Relaxed structures: amorphous Fe77B14Si9

A learned potential made each cell by melting and quenching, and DFT then relaxed it at 0 K.

A cell of the glass, with its volume free (14 B, 77 Fe and 9 Si atoms), relaxed in r2SCAN:
100
Lattice="10.3124 0 0 0 10.3124 0 0 0 10.3124" pbc="T T T"
Fe 8.917 6.504 0.043
Fe 4.878 7.429 0.114
Fe 6.223 5.437 0.156
Fe 3.46 1.213 0.333
Fe 4.763 3.256 0.428
B 0.748 5.887 0.378
Si 9.417 1.494 0.513
B 5.722 1.095 0.688
Fe 9.983 4.061 0.654
Fe 7.173 2.773 0.809
Fe 1.307 2.386 1.228
Si 4.022 5.406 1.202
Fe 8.992 9.185 1.272
Fe 2.334 6.951 1.407
Fe 6.139 9.338 1.507
Fe 7.208 7.142 1.61
Fe 3.746 9.289 1.782
Fe 8.073 4.852 1.881
Fe 1.365 8.946 1.981
Fe 7.533 0.821 2.186
Fe 9.873 6.787 2.187
Fe 1.409 4.847 2.28
Fe 0.164 0.629 2.506
Si 2.568 0.935 2.54
Fe 5.726 4.469 2.474
Fe 5.107 1.56 2.567
Fe 9.388 2.735 2.588
Fe 3.412 3.42 2.568
Fe 5.08 7.249 2.685
B 3.135 5.892 3.125
Fe 7.234 3.013 3.512
Fe 7.558 8.7 3.539
Fe 1.257 2.785 3.641
Fe 10.076 8.911 3.72
Si 5.1 9.641 3.71
Fe 9.657 4.857 3.796
Fe 7.226 6.024 3.856
Fe 1.217 6.914 3.866
Fe 8.673 0.642 4.191
Fe 2.076 9.572 4.298
Si 4.821 3.089 4.451
Fe 4.788 5.513 4.514
Fe 3.447 7.605 4.484
Fe 3.557 1.166 4.642
Fe 2.368 4.829 4.863
Fe 9.105 7.086 5.043
Fe 6.506 1.206 5.069
Fe 5.897 7.89 5.134
Fe 0.623 1.111 5.164
Fe 8.977 2.921 5.237
B 8.883 9.177 5.308
B 8.286 5.069 5.438
B 0.874 3.403 5.494
B 7.255 9.674 5.628
Fe 6.574 3.737 5.734
Fe 4.393 9.694 5.99
Fe 0.02 5.157 6.093
B 2.322 0.192 6.213
Si 1.718 6.792 6.226
Fe 0.441 9.007 6.225
Fe 6.501 5.986 6.403
Fe 2.381 2.326 6.543
Fe 8.872 0.63 6.603
Fe 4.286 4.23 6.603
Fe 4.905 1.884 6.737
Fe 4.022 6.588 6.71
B 8.645 6.154 6.862
Fe 8.055 8.252 6.984
B 7.086 2.221 7.092
Fe 10.309 2.828 7.187
Fe 8.27 4.149 7.318
Fe 2.669 8.698 7.32
Fe 2.009 4.607 7.526
Fe 6.853 0.142 7.598
Fe 0.749 0.542 7.71
Fe 5.676 8.267 7.713
B 4.911 0.012 7.825
Fe 10.22 7.25 7.756
Fe 3.077 0.606 8.274
Fe 6.011 3.995 8.329
B 5.47 6.269 8.343
Fe 7.499 6.366 8.535
Si 3.588 2.968 8.614
B 3.96 7.436 8.601
B 1.031 8.914 8.579
Fe 8.466 2.137 8.7
Fe 10.244 5.066 8.775
Fe 9.287 9.506 8.84
Fe 2.007 6.677 8.933
Fe 5.644 1.7 9.019
Fe 1.213 2.444 9.139
Fe 3.952 5.296 9.098
Si 8.087 4.339 9.632
Si 7.226 8.388 9.733
Fe 5.1 9.733 9.707
Fe 2.811 8.885 9.925
Fe 7.457 0.376 10.08
Fe 1.018 0.122 10.254
Fe 2.203 4.313 10.302
Fe 0.447 7.957 10.31

A cell of the glass, with its volume free (14 B, 77 Fe and 9 Si atoms), relaxed in r2SCAN:
100
Lattice="10.3114 0 0 0 10.3114 0 0 0 10.3114" pbc="T T T"
B 0.696 10.169 0.086
Fe 1.437 1.858 0.323
Fe 6.249 3.753 0.417
Fe 2.849 10.109 0.421
Fe 4.336 7.929 0.492
Fe 1.381 8.183 0.545
B 4.908 1.173 0.688
Fe 9.367 1.245 0.714
Fe 0.469 5.518 0.839
Fe 4.322 5.096 0.933
Fe 6.669 7.579 1.038
Fe 9.286 9.054 1.119
B 0.498 3.506 1.163
Fe 6.921 1.597 1.309
Fe 8.688 3.669 1.844
Fe 4.992 9.856 1.824
Fe 8.926 6.71 1.914
Fe 2.517 6.215 2.024
Fe 4.893 2.812 2.107
Fe 2.477 3.722 2.057
Fe 6.538 5.397 2.21
Fe 0.947 10.194 2.208
Fe 3.04 1.19 2.258
Fe 7.316 9.663 2.28
Si 2.803 8.56 2.395
Fe 0.586 2.183 2.784
Fe 4.984 7.459 2.851
Fe 8.452 1.313 3.08
Fe 0.336 4.641 3.054
Si 9.418 9.162 3.347
Fe 4.308 4.955 3.45
Fe 0.659 7.055 3.406
B 5.857 9.239 3.644
Fe 6.639 3.374 3.779
Fe 8.395 5.359 3.833
Fe 7.356 7.612 3.765
B 1.871 0.992 4.142
Fe 3.733 9.921 4.068
Fe 5.749 0.992 4.158
Fe 3.631 2.399 4.243
Si 9.277 3.195 4.394
Fe 1.377 9.226 4.367
Fe 3.219 7.233 4.487
Si 2.063 5.182 4.555
Fe 10.057 0.756 4.743
Fe 6.001 6.086 4.846
Fe 7.604 9.766 4.833
Fe 1.321 2.985 5.13
B 5.223 4.156 5.243
Fe 9.417 7.898 5.224
Fe 7.782 1.681 5.384
B 4.009 5.455 5.545
Fe 5.325 8.753 5.521
B 8.052 6.323 5.588
Fe 10.045 5.234 5.696
Fe 7.592 4.168 5.991
Fe 1.314 7.152 6.085
B 0.494 9.147 6.227
Fe 4.05 0.833 6.292
Fe 3.521 3.485 6.327
Fe 2.691 9.146 6.34
Fe 1.342 0.891 6.386
Fe 5.665 2.594 6.459
Fe 7.345 8.013 6.617
Fe 3.965 7.171 6.823
Fe 9.63 2.694 6.92
Fe 9.098 10.144 6.889
Fe 6.352 0.219 7.14
Fe 5.512 5.337 7.119
Fe 2.438 5.298 7.169
B 7.482 2.197 7.251
B 4.488 9.404 7.317
Fe 9.723 7.358 7.554
Si 7.862 5.899 7.716
B 4.045 2.112 7.998
Fe 1.863 2.893 7.987
Si 0.157 4.9 8.115
Fe 1.028 9.145 8.193
B 7.613 9.4 8.22
Fe 2.612 0.639 8.424
Fe 7.393 3.806 8.44
Fe 5.689 8.126 8.43
Si 0.252 1.153 8.618
Fe 4.492 4.016 8.694
Fe 8.253 1.281 8.828
Si 3.201 8.564 8.809
Fe 1.552 6.782 8.86
Fe 6.031 1.99 9.062
Fe 4.737 0.065 9.186
Fe 3.822 6.277 9.151
Fe 7.791 7.636 9.284
Fe 9.354 9.471 9.26
Fe 9.919 3.262 9.632
Fe 6.091 5.904 9.589
Fe 2.124 4.441 9.872
Si 9.825 7.19 9.944
Fe 3.634 2.429 10.165
B 7.998 2.833 10.236
Fe 6.873 9.854 10.168
Fe 8.332 5.221 10.255

A cell of the glass, with its volume free (14 B, 77 Fe and 9 Si atoms), relaxed in r2SCAN:
100
Lattice="10.319 0 0 0 10.319 0 0 0 10.319" pbc="T T T"
Fe 3.826 4.125 0.039
Fe 3.338 8.969 0.018
Fe 9.619 8.627 0.107
B 8.26 2.893 0.198
Fe 5.722 5.595 0.357
Fe 10.157 5.952 0.48
Fe 4.623 2.11 0.871
Fe 8.052 6.856 0.989
Fe 5.223 10.083 1.047
Fe 3.41 6.598 1.221
Fe 6.582 3.513 1.29
Fe 5.888 7.746 1.539
B 2.895 2.85 1.719
Fe 2.773 0.64 1.821
Fe 9.157 4.23 1.758
Fe 1.654 4.556 1.765
B 1.31 6.716 1.793
Fe 7.84 9.745 1.807
Si 10.244 10.259 1.934
Fe 8.651 1.87 2.007
Fe 0.814 2.195 2.023
Fe 1.711 8.708 2.21
Si 6.329 1.393 2.313
Fe 9.816 7.878 2.445
Fe 4.19 4.481 2.522
Si 6.566 5.473 2.568
Si 3.979 8.703 2.581
Fe 7.546 7.579 3.165
Fe 2.762 6.704 3.411
Fe 6.078 9.423 3.488
Fe 7.474 3.349 3.592
Fe 8.636 5.558 3.68
Fe 0.555 6.116 3.673
Fe 2.674 2.688 3.829
B 2.212 4.742 3.803
Fe 5.102 6.863 3.82
Fe 0.134 3.828 3.991
Fe 1.155 0.074 4.051
Fe 3.514 0.358 4.068
Fe 7.409 0.95 4.244
Si 9.669 1.684 4.239
Fe 8.921 9.512 4.212
B 2.542 8.708 4.302
Fe 5.184 2.696 4.384
B 9.164 7.399 4.468
B 5.443 0.611 4.707
Fe 3.964 4.798 4.914
Fe 6.686 5.153 5.138
Fe 0.617 8.219 5.135
B 8.604 4.15 5.231
Fe 6.979 7.764 5.314
Fe 4.568 8.819 5.295
Fe 2.649 6.954 5.701
Fe 1.606 4.484 5.802
Fe 1.76 1.706 5.96
Fe 7.461 2.524 5.975
Fe 9.571 5.892 5.959
Fe 9.735 0.414 6.21
B 3.365 3.184 6.206
Si 4.98 6.597 6.197
Fe 6.64 10.131 6.211
Fe 4.367 1.259 6.278
Fe 2.276 9.491 6.302
Fe 9.917 3.026 6.424
Fe 8.897 8.318 6.529
Fe 5.4 3.759 6.761
B 7.6 6.543 6.829
B 4.424 9.748 7.085
Fe 7.901 4.557 7.269
Fe 3.367 5.105 7.358
Fe 6.448 8.159 7.64
Fe 1.26 6.965 7.699
Si 6.366 1.642 7.83
Fe 3.773 8.028 7.763
Fe 1.85 3.245 7.924
Fe 8.173 10.254 8.124
Fe 10.145 4.862 8.153
Fe 5.981 5.768 8.193
Fe 0.138 9.272 8.171
Fe 2.766 0.373 8.256
Si 0.419 1.383 8.268
Fe 4.07 2.464 8.425
Fe 8.576 2.561 8.46
Fe 8.795 6.997 8.578
B 2.054 8.798 8.554
Fe 5.191 10.23 8.868
Fe 6.186 3.539 9.23
Si 3.567 6.314 9.301
Fe 1.715 4.982 9.557
B 6.962 6.92 9.583
Fe 5.172 7.844 9.7
Fe 8.107 4.9 9.78
Fe 7.259 9.038 9.929
B 3.592 0.708 10.11
Fe 10.299 3.317 10.121
Fe 1.412 7.54 10.146
Fe 9.302 0.829 10.205
Fe 6.931 1.263 10.217
Fe 2.15 2.277 10.17
Fe 1.304 10.25 10.195

A cell of the glass, with its volume free (14 B, 77 Fe and 9 Si atoms), relaxed in r2SCAN:
100
Lattice="10.312 0 0 0 10.312 0 0 0 10.312" pbc="T T T"
Si 8.772 8.024 -0.001
Fe 0.13 6.42 0.365
Fe 2.524 6.623 0.365
B 3.206 1.958 0.455
B 0.327 0.597 0.584
Fe 1.161 2.519 0.56
Fe 0.856 8.883 0.759
Fe 3.47 4.037 0.905
Si 4.803 6.378 0.953
Fe 8.047 5.725 1.115
Fe 6.769 1.554 1.161
Fe 5.905 4.194 1.15
Fe 6.757 7.955 1.527
Fe 8.931 10.09 1.473
Fe 2.564 0.41 1.615
Fe 5.118 9.82 1.606
Fe 1.117 4.641 1.71
Fe 8.66 3.312 1.841
Fe 3.348 8.27 1.82
Fe 4.466 1.892 2.13
Fe 9.398 7.897 2.324
B 7.024 9.987 2.289
Si 1.385 7.009 2.459
Fe 0.328 1.268 2.571
Fe 3.45 5.649 2.841
Fe 2.302 2.925 2.918
Fe 5.891 5.703 2.86
Fe 9.728 5.693 2.898
B 4.483 3.828 3.01
B 7.606 6.785 3.035
Fe 6.385 2.947 3.094
Fe 1.553 9.296 3.211
B 3.796 9.66 3.335
Fe 8.155 1.139 3.521
Fe 5.43 8.211 3.608
Si 10.294 3.475 3.703
Fe 5.779 0.398 3.802
Fe 7.884 4.713 3.793
Fe 7.805 8.793 3.883
Si 9.82 9.833 4.009
Fe 2.792 0.956 4.207
Fe 1.463 5.335 4.22
B 8.687 6.842 4.34
B 4.759 6.302 4.401
Fe 3.024 7.588 4.353
Fe 0.21 7.656 4.585
B 6.708 2.118 4.839
Fe 3.099 3.846 5.008
Fe 5.646 4.328 4.982
Fe 0.424 1.306 5.194
Fe 4.696 2.054 5.228
Fe 6.75 6.464 5.25
Fe 8.567 2.839 5.269
B 4.91 7.643 5.536
Fe 9.468 5.345 5.587
Fe 1.79 9.289 5.72
Fe 4.338 9.751 5.688
B 7.579 4.558 5.934
Fe 0.646 3.555 6.048
Fe 6.763 8.72 5.999
Fe 6.783 0.675 6.212
Fe 1.643 6.544 6.227
Fe 4.091 5.821 6.288
Fe 9.269 9.528 6.326
B 3.353 7.899 6.449
Fe 2.553 1.776 6.6
Si 9.709 7.287 6.815
Fe 6.639 2.922 6.91
Fe 9.036 1.478 7.192
Fe 4.535 3.667 7.223
Si 2.421 4.467 7.349
Si 0.857 0.249 7.462
Fe 4.684 1.284 7.615
Fe 8.765 3.857 7.648
Fe 6.583 5.397 7.556
Fe 5.205 7.471 7.578
B 7.816 10.112 7.812
Fe 0.379 5.354 7.902
Fe 3.178 9.405 7.929
Fe 7.945 8.133 8.056
Fe 5.796 9.607 8.134
Fe 0.632 2.649 8.321
Fe 2.817 6.946 8.319
Fe 0.657 8.131 8.725
Fe 7.008 1.46 8.802
Fe 2.996 2.703 8.913
Fe 8.708 6.061 8.853
Fe 4.483 5.203 9.141
Fe 9.536 10.127 9.155
Fe 1.909 0.443 9.559
Fe 7.364 3.923 9.616
Fe 1.816 4.674 9.619
Fe 6.568 6.787 9.639
Fe 5.176 2.745 9.727
Fe 4.498 0.46 9.901
Fe 4.587 8.254 9.89
B 2.55 8.662 9.861
Si 9.794 4.202 10.025
Fe 9.061 1.914 10.2
Fe 7.107 9.76 10.152
